Relaxed structures: BiTeCl on GeS

In the stack, the two sheets are strained by up to about 3% to share a cell.

The stack (Bi10Cl10Ge20S20Te10), relaxed in r2SCAN+rVV10:
70
Lattice="11.4211 0 0 4.8894 13.9574 0 0 0 23.2179" pbc="T T F"
Ge 5.229 2.585 6.996
Ge 10.942 2.582 6.992
Ge 7.346 5.377 7.005
Ge 13.065 5.374 6.994
Ge 3.76 8.168 7.006
Ge 9.468 8.174 6.999
Ge 5.875 10.962 6.995
Ge 11.591 10.966 7.001
Ge 7.998 13.754 6.983
Ge 13.709 13.752 7.003
S 5.454 0.209 7.282
S 11.16 0.208 7.31
S 1.861 2.999 7.302
S 7.57 3.002 7.309
S 3.984 5.793 7.309
S 9.693 5.794 7.271
S 6.104 8.585 7.289
S 11.815 8.585 7.257
S 8.224 11.376 7.254
S 13.933 11.374 7.297
S 2.6 0.202 9.301
S 8.306 0.207 9.327
S 4.716 2.996 9.32
S 10.436 2.994 9.305
S 6.839 5.796 9.334
S 12.557 5.781 9.305
S 3.243 8.58 9.33
S 8.969 8.585 9.326
S 5.367 11.374 9.322
S 11.083 11.372 9.327
Ge 2.372 2.577 9.625
Ge 8.095 2.584 9.631
Ge 4.494 5.373 9.637
Ge 10.209 5.371 9.58
Ge 6.622 8.18 9.609
Ge 12.309 8.161 9.575
Ge 8.729 10.972 9.575
Ge 14.439 10.959 9.623
Ge 5.152 13.751 9.632
Ge 10.843 13.754 9.608
Cl 2.755 0.632 12.846
Cl 10.087 2.021 12.841
Cl 6.006 3.429 12.844
Cl 1.934 4.819 12.847
Cl 4.386 11.794 12.85
Cl 11.735 13.177 12.846
Cl 9.259 6.228 12.867
Cl 5.184 7.6 12.854
Cl 12.555 9.02 12.867
Cl 8.461 10.374 12.87
Bi 0.307 0.172 14.443
Bi 7.658 1.568 14.446
Bi 3.574 2.964 14.442
Bi 6.833 5.748 14.448
Bi 13.356 11.333 14.448
Bi 10.919 4.356 14.451
Bi 2.76 7.142 14.451
Bi 10.089 8.538 14.459
Bi 6.011 9.935 14.453
Bi 9.278 12.735 14.454
Te 5.215 1.107 16.192
Te 1.135 2.502 16.192
Te 8.477 3.895 16.193
Te 4.396 5.289 16.198
Te 11.739 6.681 16.199
Te 7.658 8.081 16.199
Te 3.581 9.477 16.199
Te 10.922 10.879 16.197
Te 6.841 12.273 16.192
Te 14.186 13.674 16.194
